Relaxed point defects in CuGa5S8 (P-4)

Each is one defect in a periodic cell, named by the atoms that it adds and removes. Nearby atoms may have rearranged, and its site needn't be the most stable one. Unless it was free, the lattice is the bulk crystal's, which may come from another functional.

Cu in place of one S atom (Cu5Ga20S31, charge +1), loosely relaxed in r2SCAN:
56
Lattice="-10.5461 0 0 0 -10.5461 0 -5.2731 -5.2731 10.3648" pbc="T T T"
Ga -7.92 -8.003 0.023
Ga -2.625 -7.886 0.023
Cu -10.554 -5.319 0.045
Cu -5.34 -5.251 0.006
Cu -10.445 -10.349 0.228
S -6.755 -1.125 1.249
S -3.917 -9.272 1.33
S -6.713 -6.546 1.327
S -9.181 -3.972 1.342
S -4.003 -3.894 1.306
S -1.377 -1.191 1.348
S -1.211 -6.736 1.387
Cu -8.457 -9.961 1.898
Ga -10.365 -8.364 2.148
Ga -5.271 -7.871 2.381
Ga -10.582 -2.619 2.399
Ga -5.35 -2.507 2.417
S -9.237 -11.76 3.807
S -3.973 -11.77 3.811
S -11.896 -9.309 3.828
S -6.685 -9.227 3.782
S -9.258 -6.679 3.763
S -3.94 -6.542 3.788
S -11.91 -3.964 3.792
S -6.652 -3.92 3.786
Ga -2.652 -13.151 5.144
Ga -2.644 -7.925 5.128
Ga -10.55 -5.324 5.085
Ga -5.293 -5.245 5.118
Ga -7.928 -13.148 5.174
Ga -10.599 -10.515 5.231
Ga -5.323 -10.523 5.18
Ga -7.956 -7.856 5.185
S -6.6 -11.856 6.54
S -4.01 -9.194 6.523
S -11.873 -6.603 6.492
S -6.544 -6.592 6.504
S -9.256 -3.968 6.473
S -4.002 -3.913 6.478
S -11.856 -11.908 6.555
S -9.253 -9.202 6.553
Ga -13.191 -5.24 7.887
Ga -7.866 -5.249 7.941
Ga -13.23 -10.584 7.969
Ga -7.927 -10.517 7.998
S -11.811 -14.427 8.993
S -11.883 -9.142 9.013
S -9.272 -6.623 8.984
S -6.507 -14.416 9.067
S -14.584 -11.979 9.068
S -9.29 -11.902 9.078
S -6.53 -9.176 9.097
S -14.611 -6.464 9.115
Ga -13.277 -7.887 10.311
Ga -7.915 -7.854 10.346
Cu -10.513 -5.229 10.276

Cu in place of one S atom (Cu5Ga20S31, charge -1), loosely relaxed in r2SCAN:
56
Lattice="-10.5461 0 0 0 -10.5461 0 -5.2731 -5.2731 10.3648" pbc="T T T"
Ga -7.919 -7.882 0.003
Ga -2.632 -7.847 0.035
S -6.643 -6.524 1.323
S -9.175 -3.995 1.313
S -3.882 -4.014 1.296
S -6.577 -1.336 1.264
S -1.364 -1.256 1.322
S -9.177 -9.238 1.351
S -3.876 -9.218 1.362
S -1.393 -6.456 1.373
Ga -10.516 -7.822 2.45
Ga -10.564 -2.653 2.415
Ga -5.321 -7.923 2.476
Ga -5.307 -2.749 2.465
S -6.648 -9.448 3.646
S -3.922 -11.905 3.803
S -9.246 -11.844 3.815
S -11.93 -9.215 3.805
S -9.145 -6.618 3.884
S -11.846 -4.02 3.858
S -4.177 -6.537 4.037
S -6.619 -4.053 3.967
Ga -5.297 -10.569 5.069
Ga -2.673 -7.849 5.144
Ga -10.6 -10.543 5.152
Ga -10.443 -5.312 5.187
Ga -2.656 -2.705 5.174
Ga -7.941 -2.645 5.171
Ga -7.608 -7.995 5.339
Ga -5.618 -5.433 5.719
S -11.886 -11.89 6.498
S -6.586 -11.848 6.496
S -9.344 -9.268 6.499
S -4.035 -9.203 6.477
S -11.849 -6.596 6.522
S -9.146 -4.005 6.559
S -3.957 -3.914 6.579
Cu -6.186 -7.367 7.169
Ga -13.204 -10.542 7.918
Ga -7.986 -10.517 7.861
Ga -7.468 -5.268 7.867
Ga -13.168 -5.224 7.916
S -6.582 -9.045 8.908
S -9.106 -6.477 8.948
S -14.571 -11.878 9.034
S -9.268 -11.895 9.034
S -11.823 -9.156 8.976
S -14.579 -6.617 8.983
S -11.804 -14.446 9.069
S -6.442 -14.264 9.112
Cu -10.466 -15.808 10.349
Cu -10.573 -10.532 10.325
Cu -5.312 -10.483 10.324
Ga -13.195 -7.927 10.32
Cu -5.275 -15.779 10.355
Ga -7.964 -7.833 10.356

Cu in place of one S atom (Cu5Ga20S31, charge -3), loosely relaxed in r2SCAN:
56
Lattice="-10.5461 0 0 0 -10.5461 0 -5.2731 -5.2731 10.3648" pbc="T T T"
Ga -7.908 -7.88 0.003
Ga -2.628 -7.867 0.015
Cu -5.344 -10.543 0.089
S -3.865 -9.276 1.309
S -9.182 -9.232 1.335
S -6.623 -6.554 1.339
S -1.365 -6.458 1.321
S -9.197 -4.003 1.302
S -1.375 -1.27 1.304
S -3.912 -4.019 1.351
S -6.7 -1.31 1.39
Ga -5.233 -7.952 2.447
Ga -10.511 -7.802 2.427
Ga -10.563 -2.636 2.408
Ga -5.355 -2.733 2.482
S -6.589 -9.355 3.68
S -3.827 -6.577 3.68
S -9.219 -11.881 3.835
S -3.93 -11.887 3.812
S -11.841 -9.261 3.794
S -11.87 -3.962 3.836
S -9.217 -6.566 3.861
S -6.543 -4.057 3.959
Ga -5.308 -10.547 5.063
Ga -2.633 -7.882 5.06
Ga -10.524 -10.553 5.171
Ga -10.49 -5.265 5.174
Ga -7.903 -2.735 5.183
Ga -13.179 -2.648 5.194
Ga -7.597 -7.752 5.491
Ga -5.301 -5.711 5.563
S -3.978 -9.212 6.437
S -11.833 -11.879 6.508
S -6.588 -11.849 6.483
S -9.385 -9.246 6.546
S -11.879 -6.587 6.489
S -3.946 -3.831 6.542
S -9.195 -4.01 6.555
Cu -6.117 -7.146 7.279
Ga -8.005 -10.516 7.845
Ga -13.178 -10.531 7.897
Ga -13.216 -5.181 7.876
Ga -7.619 -5.54 7.995
S -6.612 -9.082 8.926
S -14.547 -11.87 9.02
S -11.847 -9.142 9.016
S -14.584 -6.588 8.999
S -11.828 -14.461 9.079
S -6.562 -14.318 9.069
S -9.278 -11.879 9.05
S -9.384 -6.589 9.127
Cu -5.313 -15.737 10.35
Cu -10.583 -10.516 10.348
Cu -5.313 -10.482 10.283
Ga -13.216 -7.89 10.353
Ga -8.027 -7.857 10.359

Cu in place of one S atom (Cu5Ga20S31, charge -2, atomic moments summing to 0.7 μB), loosely relaxed in r2SCAN:
56
Lattice="-10.5461 0 0 0 -10.5461 0 -5.2731 -5.2731 10.3648" pbc="T T T"
Cu -5.279 -10.521 0.043
Ga -7.914 -7.877 0.001
Ga -2.628 -7.861 0.021
Ga -2.727 -2.576 0.012
S -9.176 -9.236 1.341
S -3.864 -9.248 1.337
S -6.632 -6.538 1.332
S -1.386 -6.453 1.345
S -9.183 -3.994 1.301
S -3.898 -4.024 1.334
S -6.641 -1.31 1.332
S -1.365 -1.263 1.32
Ga -10.515 -7.814 2.426
Ga -10.554 -2.643 2.415
Ga -5.27 -7.933 2.454
Ga -5.327 -2.727 2.469
S -6.62 -9.413 3.64
S -9.235 -11.861 3.838
S -3.927 -11.893 3.818
S -11.882 -9.227 3.802
S -3.996 -6.552 3.848
S -9.182 -6.619 3.874
S -11.841 -3.993 3.851
S -6.568 -4.026 3.948
Ga -5.3 -10.546 5.068
Ga -2.65 -7.852 5.102
Ga -10.582 -10.555 5.167
Ga -10.448 -5.292 5.187
Ga -7.916 -2.69 5.185
Ga -2.64 -2.683 5.185
Ga -7.617 -7.932 5.37
Ga -5.485 -5.557 5.629
S -11.875 -11.883 6.512
S -6.574 -11.85 6.486
S -9.381 -9.252 6.51
S -4.019 -9.183 6.461
S -11.842 -6.598 6.505
S -9.14 -4.032 6.563
S -3.943 -3.871 6.555
Cu -6.23 -7.285 7.196
Ga -7.992 -10.507 7.833
Ga -13.206 -10.526 7.911
Ga -13.174 -5.196 7.885
Ga -7.538 -5.452 7.992
S -6.609 -9.052 8.913
S -14.568 -11.872 9.028
S -9.256 -11.878 9.037
S -11.834 -9.152 8.999
S -14.551 -6.59 9
S -11.811 -14.437 9.069
S -6.502 -14.299 9.088
S -9.279 -6.549 9.077
Cu -10.572 -10.529 10.335
Cu -5.319 -10.474 10.303
Ga -13.193 -7.898 10.338
Cu -5.289 -15.764 10.353

Cu in place of one Ga atom (Cu5Ga19S32, charge -2), loosely relaxed in r2SCAN:
56
Lattice="-10.5461 0 0 0 -10.5461 0 -5.2731 -5.2731 10.3648" pbc="T T T"
Ga -7.913 -7.915 0.017
S -9.199 -9.251 1.345
S -3.878 -9.279 1.336
S -6.621 -6.569 1.333
S -1.396 -6.534 1.329
S -9.172 -3.998 1.334
S -3.897 -3.991 1.321
S -6.647 -1.272 1.323
S -1.374 -1.272 1.317
Ga -10.555 -2.636 2.42
Ga -5.269 -2.632 2.421
Ga -5.308 -7.99 2.472
Ga -10.517 -7.824 2.468
S -9.224 -11.837 3.832
S -3.923 -11.843 3.831
S -11.878 -9.25 3.846
S -6.624 -9.257 3.836
S -9.201 -6.559 3.831
S -3.944 -6.565 3.844
S -11.896 -3.977 3.829
S -6.599 -3.977 3.838
Ga -5.317 -10.512 5.119
Ga -10.507 -5.313 5.118
Ga -10.514 -10.508 5.232
Cu -7.913 -7.916 5.173
Ga -2.636 -7.907 5.179
Ga -5.309 -5.316 5.233
Ga -7.913 -2.634 5.173
Ga -2.636 -2.638 5.174
S -11.856 -11.888 6.531
S -6.577 -11.869 6.512
S -9.258 -9.213 6.526
S -3.971 -9.232 6.516
S -11.847 -6.591 6.525
S -6.563 -6.612 6.527
S -9.241 -3.958 6.507
S -3.967 -3.933 6.524
Ga -13.188 -10.55 7.948
Ga -7.991 -10.513 7.897
Ga -13.186 -5.267 7.944
Ga -7.826 -5.306 7.895
S -11.817 -14.447 9.038
S -6.53 -14.424 9.027
S -14.552 -11.922 9.04
S -9.286 -11.939 9.03
S -11.814 -9.175 9.032
S -6.559 -9.198 9.018
S -14.551 -6.647 9.032
S -9.258 -6.62 9.019
Ga -7.906 -7.907 10.328
Cu -5.272 -15.805 10.355
Ga -7.908 -13.183 10.358
Cu -10.543 -10.557 10.357
Cu -5.284 -10.547 10.362
Ga -13.183 -7.911 10.357
Cu -10.531 -5.27 10.36

Ga in place of one S atom (Cu4Ga21S31, charge +1), loosely relaxed in r2SCAN:
56
Lattice="-10.5461 0 0 0 -10.5461 0 -5.2731 -5.2731 10.3648" pbc="T T T"
Cu -10.534 -5.313 0.025
Cu -5.269 -5.257 0.016
Ga -7.881 -2.654 0.03
Ga -2.637 -7.883 0.056
Ga -9.147 -9.392 1.05
S -6.663 -6.557 1.297
S -6.673 -1.189 1.306
S -3.905 -9.28 1.351
S -1.319 -6.601 1.386
S -9.167 -3.994 1.353
S -3.938 -3.964 1.355
S -1.429 -1.262 1.4
Ga -5.266 -7.885 2.418
Ga -10.555 -2.648 2.441
Ga -5.293 -2.56 2.431
Ga -10.641 -8.117 2.535
S -9.246 -11.781 3.826
S -6.646 -9.217 3.827
S -9.259 -6.62 3.837
S -3.938 -6.536 3.835
S -11.903 -3.978 3.841
S -6.625 -3.951 3.81
S -3.955 -11.794 3.858
S -12.034 -9.326 3.959
Ga -2.645 -13.16 5.187
Ga -7.907 -13.138 5.151
Ga -10.582 -10.535 5.245
Ga -5.303 -10.508 5.197
Ga -7.937 -7.886 5.207
Ga -2.709 -7.893 5.236
Ga -10.546 -5.28 5.17
Ga -5.284 -5.246 5.167
S -6.567 -11.873 6.534
S -11.832 -6.632 6.532
S -6.561 -6.587 6.533
S -9.216 -3.924 6.492
S -3.98 -3.928 6.532
S -11.862 -11.882 6.572
S -9.246 -9.214 6.566
S -4.058 -9.172 6.598
Ga -7.907 -5.254 7.937
Ga -13.101 -5.232 7.885
Ga -13.212 -10.52 7.958
Ga -7.895 -10.543 7.977
S -11.571 -14.448 8.788
S -6.525 -14.411 9.047
S -11.813 -9.151 9.03
S -9.262 -6.649 9.016
S -14.503 -11.947 9.055
S -9.265 -11.916 9.057
S -6.515 -9.187 9.084
S -14.471 -6.559 9.075
Ga -12.91 -13.235 10.139
Cu -5.518 -5.526 10.188
Cu -10.53 -15.796 10.325
Ga -7.931 -7.926 10.358

Ga in place of one S atom (Cu4Ga21S31, charge +3), loosely relaxed in r2SCAN:
56
Lattice="-10.5461 0 0 0 -10.5461 0 -5.2731 -5.2731 10.3648" pbc="T T T"
Ga -2.608 -7.928 0.04
Ga -7.918 -2.734 0.015
Ga -2.713 -2.65 0.009
Cu -5.156 -0.039 0.071
Ga -8.648 -9.921 0.866
S -1.154 -6.703 1.304
S -4.078 -3.974 1.291
S -6.729 -1.226 1.301
S -3.874 -9.266 1.395
S -9.172 -4.024 1.38
S -1.475 -1.297 1.434
S -6.716 -6.451 1.57
Ga -10.376 -8.151 2.363
Ga -5.228 -7.884 2.47
Ga -10.571 -2.666 2.455
Ga -5.357 -2.615 2.522
S -9.221 -11.836 3.847
S -3.978 -11.809 3.829
S -11.842 -9.3 3.83
S -6.653 -9.23 3.807
S -9.195 -6.656 3.82
S -3.902 -6.474 3.79
S -11.918 -4.016 3.822
S -6.67 -3.972 3.881
Ga -2.599 -7.847 5.089
Ga -10.539 -5.308 5.139
Ga -2.648 -2.627 5.146
Ga -7.936 -13.161 5.239
Ga -10.526 -10.554 5.221
Ga -5.339 -10.533 5.169
Ga -7.91 -7.915 5.235
Ga -5.285 -5.271 5.186
S -4.048 -9.07 6.426
S -11.89 -11.866 6.532
S -9.301 -3.954 6.536
S -4.01 -3.885 6.544
S -6.584 -11.853 6.577
S -9.264 -9.211 6.582
S -11.849 -6.586 6.559
S -6.548 -6.608 6.56
Ga -13.272 -10.376 7.745
Ga -7.924 -5.269 7.934
Ga -13.241 -5.235 7.858
Ga -7.941 -10.533 8.002
S -6.524 -14.434 9.023
S -14.485 -11.816 8.959
S -11.839 -9.152 8.972
S -9.309 -6.634 9.016
S -9.289 -11.969 9.081
S -6.561 -9.17 9.09
S -14.546 -6.566 9.155
S -12.153 -14.594 9.536
Ga -12.532 -12.366 9.887
Cu -10.703 -10.636 10.324
Cu -5.552 -5.467 10.292
Cu -15.79 -10.539 10.354

Ga in place of one S atom (Cu4Ga21S31, charge -1), loosely relaxed in r2SCAN:
56
Lattice="-10.5461 0 0 0 -10.5461 0 -5.2731 -5.2731 10.3648" pbc="T T T"
Cu -0.01 -10.501 0.005
Ga -2.714 -2.619 0.023
Cu -5.359 -10.508 0.13
Ga -2.654 -7.842 0.064
S -9.156 -9.255 1.338
S -6.656 -6.519 1.33
S -1.353 -6.453 1.337
S -9.18 -4.026 1.283
S -1.362 -1.284 1.323
S -3.892 -9.248 1.37
S -3.9 -4.046 1.35
S -6.71 -1.315 1.384
Ga -10.518 -7.85 2.4
Ga -5.287 -7.897 2.437
Ga -10.533 -2.662 2.395
Ga -5.321 -2.711 2.438
S -6.626 -9.366 3.709
S -3.831 -6.554 3.731
S -9.195 -11.917 3.844
S -3.927 -11.882 3.8
S -11.855 -9.27 3.781
S -11.825 -4 3.844
S -9.18 -6.634 3.871
S -6.524 -4.059 3.921
Ga -10.56 -10.61 5.135
Ga -5.289 -10.576 5.095
Ga -2.613 -7.911 5.096
Ga -10.473 -5.309 5.203
Ga -13.142 -2.65 5.154
Ga -7.877 -2.742 5.208
Ga -7.819 -8.039 5.265
Ga -5.142 -5.46 5.335
S -4 -9.201 6.447
S -11.853 -11.885 6.515
S -6.559 -11.887 6.509
S -9.358 -9.304 6.498
S -11.843 -6.625 6.513
S -3.898 -3.876 6.517
S -9.167 -4.04 6.579
Ga -6.501 -6.782 6.826
Ga -13.202 -10.53 7.916
Ga -7.961 -10.547 7.874
Ga -13.166 -5.224 7.909
Ga -7.803 -5.377 8.2
S -6.603 -9.066 8.908
S -14.563 -11.902 9.002
S -9.276 -11.889 9.048
S -11.838 -9.147 8.996
S -14.574 -6.592 8.995
S -11.805 -14.445 9.068
S -6.557 -14.326 9.136
S -9.398 -6.604 9.193
Cu -10.581 -10.519 10.334
Cu -5.309 -10.489 10.262
Ga -13.212 -7.904 10.336
Ga -13.183 -13.159 10.359

Ga in place of one S atom (Cu4Ga21S31, charge -3), loosely relaxed in r2SCAN:
56
Lattice="-10.5461 0 0 0 -10.5461 0 -5.2731 -5.2731 10.3648" pbc="T T T"
Cu -5.289 -10.538 0.004
Ga -7.91 -7.919 0.023
Cu -10.523 -5.298 0.004
Cu -5.286 -5.268 0.012
Ga -7.881 -2.646 0.009
S -9.209 -9.25 1.344
S -3.883 -9.283 1.304
S -6.627 -6.574 1.345
S -1.406 -6.534 1.309
S -9.182 -3.99 1.32
S -1.375 -1.26 1.281
S -6.676 -1.248 1.332
S -3.944 -3.971 1.366
Ga -10.559 -7.845 2.445
Ga -10.57 -2.62 2.402
Ga -5.231 -7.948 2.469
Ga -5.34 -2.625 2.478
S -9.23 -11.823 3.797
S -3.916 -11.814 3.822
S -11.895 -9.278 3.813
S -6.6 -9.29 3.765
S -9.259 -6.56 3.817
S -3.903 -6.567 3.777
S -11.907 -3.967 3.789
S -6.604 -3.942 3.85
Ga -5.317 -10.527 5.114
Ga -2.642 -7.87 5.097
Ga -10.52 -5.252 5.123
Ga -7.929 -2.667 5.137
Ga -10.543 -10.544 5.181
Ga -2.662 -2.658 5.172
Ga -7.562 -7.563 5.472
Ga -5.613 -5.645 5.469
S -11.802 -11.946 6.515
S -6.611 -11.843 6.503
S -3.881 -9.299 6.483
S -9.323 -9.243 6.51
S -11.869 -6.572 6.494
S -9.263 -3.935 6.491
S -3.968 -3.908 6.483
Ga -5.906 -7.312 7.307
Ga -7.657 -5.537 7.74
Ga -13.112 -10.608 7.933
Ga -8.029 -10.528 7.872
Ga -13.219 -5.184 7.856
S -11.83 -14.447 9.043
S -6.582 -14.398 8.987
S -14.533 -11.915 9.035
S -9.316 -11.922 9.034
S -11.807 -9.166 9.022
S -9.317 -6.599 9.048
S -6.627 -9.234 9.106
S -14.518 -6.596 9.07
Cu -5.319 -15.73 10.319
Ga -7.906 -13.203 10.318
Ga -8.03 -7.857 10.364

Ga in place of one S atom (Cu4Ga21S31, charge +2, atomic moments summing to 0.7 μB), loosely relaxed in r2SCAN:
56
Lattice="-10.5461 0 0 0 -10.5461 0 -5.2731 -5.2731 10.3648" pbc="T T T"
Cu -5.15 -10.596 0.101
Ga -2.595 -7.904 0.052
Ga -8.726 -9.987 1.004
S -1.254 -6.608 1.337
S -4.013 -4.027 1.284
S -6.679 -1.287 1.318
S -3.88 -9.248 1.397
S -9.179 -4.014 1.36
S -1.456 -1.292 1.399
S -6.705 -6.445 1.548
Ga -10.35 -8.055 2.316
Ga -10.569 -2.658 2.442
Ga -5.234 -7.874 2.478
Ga -5.319 -2.671 2.484
S -9.24 -11.82 3.847
S -3.969 -11.828 3.815
S -11.866 -9.238 3.837
S -6.67 -9.216 3.804
S -3.916 -6.479 3.827
S -11.911 -3.988 3.842
S -9.193 -6.554 3.864
S -6.658 -3.978 3.888
Ga -5.338 -10.539 5.139
Ga -13.149 -7.853 5.128
Ga -7.941 -13.154 5.228
Ga -2.651 -13.161 5.165
Ga -10.567 -10.51 5.194
Ga -7.938 -7.877 5.224
Ga -10.538 -5.27 5.179
Ga -5.291 -5.269 5.213
S -4.065 -9.106 6.436
S -11.897 -11.841 6.534
S -6.582 -11.851 6.557
S -9.273 -9.201 6.563
S -11.848 -6.569 6.57
S -6.561 -6.605 6.574
S -9.289 -3.918 6.571
S -4.011 -3.88 6.555
Ga -13.283 -10.389 7.784
Ga -13.242 -5.236 7.884
Ga -7.948 -10.529 7.973
Ga -7.919 -5.256 7.958
S -14.496 -11.834 8.991
S -11.828 -9.17 8.982
S -14.546 -6.696 8.999
S -9.304 -6.636 9.027
S -6.505 -14.449 9.06
S -9.277 -11.979 9.05
S -6.559 -9.173 9.055
S -12.097 -14.612 9.486
Ga -12.553 -12.446 9.901
Cu -5.497 -5.574 10.198
Cu -10.683 -10.66 10.307
Cu -5.271 -10.535 10.358
Ga -13.19 -7.986 10.361
Ga -7.967 -7.935 10.361

Ga in place of one S atom (Cu4Ga21S31, charge -2, atomic moments summing to 0.6 μB), loosely relaxed in r2SCAN:
56
Lattice="-10.5461 0 0 0 -10.5461 0 -5.2731 -5.2731 10.3648" pbc="T T T"
Ga -7.915 -7.896 0.002
Ga -2.654 -7.868 0.034
Ga -2.725 -2.622 0.016
Cu -5.335 -10.506 0.071
S -9.177 -9.254 1.339
S -3.893 -9.264 1.348
S -6.654 -6.542 1.343
S -1.38 -6.481 1.336
S -9.165 -4.015 1.299
S -1.369 -1.283 1.316
S -3.925 -4.016 1.366
S -6.699 -1.27 1.355
Ga -10.546 -7.856 2.411
Ga -5.275 -7.92 2.448
Ga -10.538 -2.655 2.392
Ga -5.333 -2.661 2.442
S -6.616 -9.347 3.729
S -3.854 -6.563 3.735
S -9.207 -11.882 3.823
S -3.925 -11.863 3.818
S -11.864 -9.278 3.806
S -9.226 -6.609 3.836
S -11.847 -3.991 3.821
S -6.564 -3.99 3.867
Ga -5.294 -10.557 5.115
Ga -2.628 -7.902 5.103
Ga -10.541 -10.592 5.161
Ga -10.483 -5.293 5.177
Ga -13.148 -2.653 5.161
Ga -7.898 -2.713 5.182
Ga -7.737 -7.885 5.317
Ga -5.293 -5.477 5.327
S -11.818 -11.915 6.522
S -6.577 -11.88 6.508
S -9.336 -9.278 6.501
S -3.952 -9.241 6.471
S -11.848 -6.612 6.503
S -3.922 -3.876 6.488
S -9.202 -4.001 6.55
Ga -6.269 -6.926 6.968
Ga -13.165 -10.559 7.912
Ga -7.993 -10.549 7.886
Ga -13.192 -5.211 7.884
Ga -7.749 -5.428 8.058
S -11.822 -14.438 9.048
S -14.55 -11.901 9.016
S -9.306 -11.913 9.046
S -11.826 -9.161 9.012
S -6.624 -9.176 9.023
S -14.55 -6.595 9.019
S -6.569 -14.344 9.099
S -9.368 -6.603 9.147
Cu -5.287 -10.528 10.319
Ga -13.188 -7.896 10.347
Cu -5.297 -15.766 10.356
Cu -10.576 -10.533 10.36

Ga in place of one Cu atom (Cu3Ga21S32, charge +2), relaxed in r2SCAN:
56
Lattice="-10.5461 0 0 0 -10.5461 0 -5.2731 -5.2731 10.3648" pbc="T T T"
Cu -5.269 -10.544 0.004
Ga -2.688 -7.854 0.071
Ga -7.852 -2.691 0.07
S -9.185 -9.268 1.33
S -6.671 -6.538 1.336
S -1.373 -6.506 1.341
S -9.167 -4.034 1.349
S -3.878 -4.003 1.346
S -1.354 -1.278 1.327
S -6.654 -1.246 1.345
S -3.89 -9.29 1.352
Ga -5.283 -7.91 2.414
Ga -5.266 -2.623 2.414
Ga -10.607 -7.88 2.475
Ga -10.483 -2.662 2.48
S -3.928 -11.823 3.829
S -11.895 -9.268 3.848
S -6.615 -9.261 3.827
S -9.212 -6.578 3.831
S -3.935 -6.559 3.819
S -11.886 -3.966 3.831
S -6.61 -3.979 3.815
S -9.198 -11.82 3.855
Ga -13.183 -13.156 5.19
Ga -10.551 -10.547 5.216
Ga -5.272 -10.544 5.185
Ga -7.908 -7.937 5.186
Ga -2.66 -7.911 5.178
Ga -10.546 -5.271 5.182
Ga -5.273 -5.269 5.155
Ga -7.882 -2.637 5.181
S -6.545 -11.899 6.54
S -3.995 -9.196 6.539
S -11.837 -6.623 6.536
S -6.538 -6.635 6.516
S -9.245 -3.931 6.534
S -3.997 -3.921 6.518
S -11.825 -11.899 6.555
S -9.256 -9.208 6.55
Ga -7.897 -10.554 7.942
Ga -13.191 -10.542 7.934
Ga -7.934 -5.337 7.871
Ga -13.149 -5.219 7.871
S -11.787 -14.455 9.021
S -6.56 -14.466 9.036
S -14.567 -11.921 9.015
S -9.274 -11.932 9.024
S -11.819 -9.16 9.021
S -6.524 -9.169 9.021
S -14.531 -6.626 9.039
S -9.301 -6.639 9.023
Ga -13.13 -13.132 10.286
Ga -7.961 -7.962 10.294
Cu -10.545 -10.545 10.356
Cu -5.269 -10.544 10.351
Ga -5.271 -5.271 10.362
